Relaxed crystal structures

SrF2 (P63/mmc), relaxed in HSE06:
{"group": "P6_3/mmc", "cell": {"a": 4.116, "c": 5.876}, "sites": [["Sr", "2c", "1/3", "2/3", 0.25], ["F", "2a", 0, 0, 0], ["F", "2d", "1/3", "2/3", 0.75]]}

SrF2 (Fm-3m), relaxed in HSE06:
{"group": "Fm-3m", "cell": {"a": 5.811}, "sites": [["Sr", "4a", 0, 0, 0], ["F", "8c", 0.25, 0.25, 0.25]]}

SrF2 (Pnma), relaxed in HSE06:
{"group": "Pnma", "cell": {"a": 6.323, "b": 3.811, "c": 7.438}, "sites": [["Sr", "4c", 0.2492, 0.25, 0.1106], ["F", "4c", 0.8584, 0.25, 0.0739], ["F", "4c", 0.4783, 0.25, 0.8359]]}

SrF2 (P42/mnm), relaxed in HSE06:
{"group": "P4_2/mnm", "cell": {"a": 5.519, "c": 3.859}, "sites": [["Sr", "2a", 0, 0, 0], ["F", "4f", 0.3095, 0.3095, 0]]}

SrF4 (P4/nmm), relaxed in HSE06:
{"group": "P4/nmm", "origin": 2, "cell": {"a": 4.281, "c": 8.702}, "sites": [["Sr", "2c", 0.25, 0.25, 0.1613], ["F", "2a", 0.75, 0.25, 0], ["F", "4f", 0.75, 0.25, 0.3084], ["F", "2b", 0.75, 0.25, 0.5]]}

SrF2 (Pnma), relaxed in r2SCAN:
{"group": "Pnma", "cell": {"a": 6.282, "b": 3.779, "c": 7.418}, "sites": [["Sr", "4c", 0.2482, 0.25, 0.1145], ["F", "4c", 0.8571, 0.25, 0.0713], ["F", "4c", 0.4739, 0.25, 0.832]]}
